Relaxed structures: Fd-3m Ca2Ta2O7(110) on F-43m VFeSb(110)

1 cell of Ca2Ta2O7(110) on 3 of VFeSb(110), with [1-10] along [1-1-2]; the film is strained by −4.5% and −4.5% in the plane and +3.0% along its normal. The learned potential PET-MAD placed the film on the substrate, for up to three pairs of terminations. DFT then relaxed up to 6 Å on each side of the interface, with the rest of the substrate held and the rest of the film rigid, and the same atoms of each slab alone.

The interface (20 Ca, 33 Fe, 70 O, 33 Sb, 20 Ta and 33 V atoms), relaxed in r2SCAN+rVV10:
209
Lattice="4.0576 5.7383 0 -8.1151 5.7383 0 0 0 56" pbc="T T F"
Sb -0.001 2.68 7.005
Sb -4.058 8.418 7.005
Sb -0.001 8.418 7.005
Fe -2.029 4.205 7.431
Fe 2.029 4.205 7.431
V -4.059 5.588 7.429
V -0.002 5.588 7.429
Fe -2.029 9.943 7.431
V -4.059 11.326 7.429
V -2.029 2.849 9.13
V -6.086 8.587 9.13
V -2.029 8.587 9.13
Fe -0.002 1.352 9.21
Fe -4.059 7.09 9.21
Fe -0.002 7.09 9.21
Sb -6.088 5.712 9.341
Sb -2.03 5.712 9.341
Sb 2.027 5.712 9.341
Sb -0.002 2.826 11.23
Sb -4.059 8.564 11.23
Sb -0.002 8.564 11.23
Fe -2.031 4.268 11.343
Fe 2.027 4.268 11.343
V -4.057 5.696 11.326
V 0.001 5.696 11.326
Fe -2.031 10.006 11.343
V -4.057 11.435 11.326
Fe 0 1.435 13.306
V -2.029 2.869 13.306
V 2.029 2.869 13.306
Sb -6.086 5.738 13.306
Sb -2.029 5.738 13.306
Sb 2.029 5.738 13.306
Fe -4.058 7.173 13.306
Fe 0 7.173 13.306
V -2.029 8.607 13.306
V 0 0 15.335
Sb -4.058 2.869 15.335
Sb 0 2.869 15.335
Fe -6.086 4.304 15.335
Fe -2.029 4.304 15.335
Fe 2.029 4.304 15.335
V -4.058 5.738 15.335
V 0 5.738 15.335
Sb -4.058 8.607 15.335
Fe 0 1.435 17.363
V -2.029 2.869 17.363
V 2.029 2.869 17.363
Sb -6.086 5.738 17.363
Sb -2.029 5.738 17.363
Sb 2.029 5.738 17.363
Fe -4.058 7.173 17.363
Fe 0 7.173 17.363
V -2.029 8.607 17.363
V 0 0 19.392
Sb -4.058 2.869 19.392
Sb 0 2.869 19.392
Fe -6.086 4.304 19.392
Fe -2.029 4.304 19.392
Fe 2.029 4.304 19.392
V -4.058 5.738 19.392
V 0 5.738 19.392
Sb -4.058 8.607 19.392
Fe 0 1.435 21.421
V -2.029 2.869 21.421
V 2.029 2.869 21.421
Sb -6.086 5.738 21.421
Sb -2.029 5.738 21.421
Sb 2.029 5.738 21.421
Fe -4.058 7.173 21.421
Fe 0 7.173 21.421
V -2.029 8.607 21.421
Sb -4.033 2.876 23.438
Sb -0.028 2.859 23.449
Fe -2.026 4.317 23.433
Fe 2.012 4.295 23.426
V -0.006 5.729 23.419
Fe -6.076 4.313 23.484
V -8.093 5.741 23.452
V -4.084 5.743 23.453
Sb -4.059 8.609 23.458
Sb -2.046 5.771 25.425
Sb 2.061 5.808 25.386
Fe 0.012 1.478 25.536
V 1.913 2.882 25.471
Fe -4.073 7.136 25.464
Fe -0.011 7.17 25.475
V -1.909 8.606 25.487
V -2.042 2.939 25.553
Sb -6.117 5.737 25.557
Sb -4.063 8.827 27.15
V 0.027 5.672 27.315
Fe -2.077 4.288 27.368
Fe 2.002 4.421 27.365
V -3.997 5.58 27.492
Sb -0.008 2.867 27.671
Fe -5.992 4.357 27.663
V 3.922 5.794 27.676
Sb 0.048 8.396 27.689
O -4.079 6.291 29.216
O -1.967 9.627 29.614
Ta -5.925 5.785 29.695
O -8.047 5.745 29.762
Ca -4.093 8.832 30.068
O -6.198 7.712 30.261
O 2.019 4.518 30.941
O -0.678 2.19 31.254
Ca -2.905 5.823 31.406
Ta 3.067 6.045 31.455
Ta 1 3.008 31.572
O -5.452 5.496 31.614
O -0.589 6.314 31.606
Ca -0.969 8.699 31.554
O -3.068 3.752 31.754
O -3.157 8.037 31.759
O -3.834 11.118 32.657
O 1.909 6.404 32.958
O -6.249 7.835 32.955
O 0.244 4.007 33.084
Ta 0.002 5.936 33.291
Ca -2.056 3.086 33.509
Ta -6.034 5.883 33.457
Ca -3.978 8.7 33.657
O -1.786 5.511 33.939
O -0.205 7.755 33.938
O -1.861 9.798 33.932
O -4.296 6.329 33.952
O -6.688 6.297 35.309
O -1.064 2.367 35.397
Ca 0.975 3.121 35.4
O -3.44 4.039 35.364
O 0.565 5.544 35.41
Ta -2.991 5.892 35.376
O -2.659 7.788 35.386
Ta -0.991 8.748 35.382
O -5.036 9.496 35.392
Ca 2.962 5.94 35.498
O -1.83 5.496 36.844
O -4.246 6.325 36.846
O -1.81 9.78 36.844
O -0.214 7.782 36.852
Ca -2.021 3.04 37.267
Ta -6.08 5.909 37.262
Ta 0.002 5.912 37.264
Ca -4.055 8.78 37.267
O 0.226 4.045 37.689
O 1.84 6.324 37.684
O -6.3 7.778 37.686
O -3.858 11.236 37.686
O -0.616 2.046 39.16
Ta 1.021 3.04 39.162
O -2.996 3.728 39.163
O 2.66 4.033 39.164
O -5.536 5.528 39.161
Ca -3.039 5.91 39.16
Ta 3.047 5.91 39.159
O -0.543 6.293 39.161
O -3.08 8.093 39.163
Ca -1.01 8.783 39.161
O 0.219 4.041 40.637
O 1.841 6.325 40.639
O -6.3 7.782 40.645
O -3.859 11.234 40.637
Ca -2.026 3.041 41.059
Ta -6.084 5.912 41.057
Ta 0.006 5.909 41.054
Ca -4.049 8.778 41.06
O -1.829 5.498 41.479
O -4.247 6.324 41.477
O -0.213 7.778 41.479
O -1.803 9.783 41.482
O -1.051 2.354 42.956
Ca 1.018 3.045 42.954
O -3.426 4.033 42.957
O 0.551 5.528 42.954
Ta -3.04 5.91 42.952
Ca 3.047 5.91 42.953
O -6.63 6.293 42.953
O -2.645 7.784 42.952
Ta -1.007 8.779 42.955
O -5.024 9.466 42.956
O -1.822 5.531 44.385
O -4.302 6.371 44.402
O -0.247 7.762 44.39
O -1.866 9.816 44.404
Ca -3.962 8.714 44.745
Ca -2.07 3.076 44.83
Ta -6.073 5.904 44.796
Ta -0.005 5.917 45.004
O 0.192 3.988 45.308
O 1.878 6.384 45.312
O -6.24 7.819 45.435
O -3.878 11.164 45.435
O -3.103 3.806 46.577
O -5.46 5.473 46.664
O -0.612 6.347 46.694
O -3.195 8.174 46.73
Ta 0.988 2.986 46.819
Ta 3.09 5.966 46.818
Ca -0.946 8.669 46.849
Ca -2.91 5.889 46.858
O -0.701 2.112 47.069
O 1.871 4.595 47.406
O -6.334 7.768 48.26
O -3.858 11.278 48.26
Ta -5.827 5.732 48.475
Ca -3.953 8.712 48.627
O -4.19 6.382 49.011
O -1.836 9.711 49.01

The strained slab of Fd-3m Ca2Ta2O7(110) alone (20 Ca, 70 O and 20 Ta atoms), relaxed in r2SCAN+rVV10:
110
Lattice="4.0576 5.7383 0 -8.1151 5.7383 0 0 0 33.6" pbc="T T F"
O -1.866 9.704 6.949
O -4.219 6.374 6.951
Ca -3.971 8.695 7.316
Ta -5.858 5.726 7.487
O -6.377 7.761 7.674
O -3.892 11.274 7.675
O 1.848 4.58 8.551
O -0.725 2.095 8.91
Ta 0.969 2.966 9.128
Ca -2.979 5.879 9.11
Ta 3.076 5.947 9.128
Ca -0.985 8.698 9.107
O -0.647 6.345 9.235
O -3.232 8.174 9.223
O -5.479 5.457 9.285
O -3.118 3.788 9.385
O -6.235 7.8 10.476
O -3.883 11.127 10.477
O 0.181 3.966 10.665
O 1.871 6.356 10.666
Ta -0.016 5.898 10.892
Ca -2.085 3.057 11.111
Ta -6.102 5.897 11.189
Ca -3.994 8.711 11.23
O -1.817 5.503 11.57
O -4.32 6.339 11.568
O -0.245 7.726 11.572
O -1.866 9.809 11.572
O -1.095 2.358 13.027
O -3.471 4.036 12.992
O 0.519 5.519 13.045
Ta -3.01 5.886 13.005
O -6.721 6.336 12.961
O -2.688 7.786 13.004
Ta -1.003 8.721 13.009
O -5.062 9.466 12.998
Ca 0.929 3.143 13.05
Ca 2.897 5.925 13.05
O -1.853 5.485 14.481
O -4.269 6.314 14.483
O -0.237 7.771 14.489
O -1.833 9.768 14.481
Ca -2.044 3.029 14.904
Ta -6.104 5.898 14.899
Ta -0.021 5.901 14.901
Ca -4.079 8.769 14.903
O 0.202 4.034 15.326
O 1.816 6.313 15.321
O -6.323 7.767 15.323
O -3.882 11.225 15.323
O -0.639 2.035 16.796
Ta 0.998 3.029 16.799
O -3.019 3.717 16.8
O 2.637 4.022 16.801
O -5.559 5.517 16.798
Ca -3.063 5.899 16.797
Ta 3.023 5.899 16.796
O -0.567 6.282 16.797
O -3.104 8.082 16.799
Ca -1.034 8.772 16.798
O 0.196 4.03 18.273
O 1.817 6.314 18.275
O -6.324 7.771 18.281
O -3.882 11.223 18.274
Ca -2.05 3.03 18.696
Ta -6.108 5.901 18.693
Ta -0.017 5.898 18.691
Ca -4.073 8.767 18.697
O -1.853 5.487 19.115
O -4.27 6.313 19.114
O -0.237 7.767 19.115
O -1.826 9.772 19.118
O -1.075 2.343 20.592
Ca 0.995 3.034 20.59
O -3.45 4.022 20.593
O 0.527 5.517 20.591
Ta -3.063 5.899 20.588
Ca 3.023 5.899 20.59
O -6.653 6.282 20.59
O -2.668 7.773 20.589
Ta -1.031 8.768 20.591
O -5.048 9.455 20.593
O -1.846 5.52 22.021
O -4.325 6.36 22.039
O -0.271 7.751 22.026
O -1.89 9.805 22.04
Ta -6.097 5.893 22.433
Ca -3.986 8.703 22.382
Ca -2.094 3.065 22.466
Ta -0.029 5.905 22.64
O 0.169 3.977 22.945
O 1.855 6.373 22.948
O -6.264 7.807 23.071
O -3.901 11.153 23.072
O -3.126 3.795 24.213
O -5.483 5.462 24.301
O -0.636 6.336 24.331
O -3.218 8.162 24.366
Ta 0.964 2.975 24.456
Ca -2.933 5.878 24.494
Ta 3.066 5.955 24.454
Ca -0.969 8.658 24.485
O -0.725 2.101 24.706
O 1.847 4.584 25.042
O -6.357 7.757 25.897
O -3.881 11.267 25.896
Ta -5.851 5.721 26.111
Ca -3.977 8.701 26.263
O -4.214 6.37 26.648
O -1.86 9.7 26.647
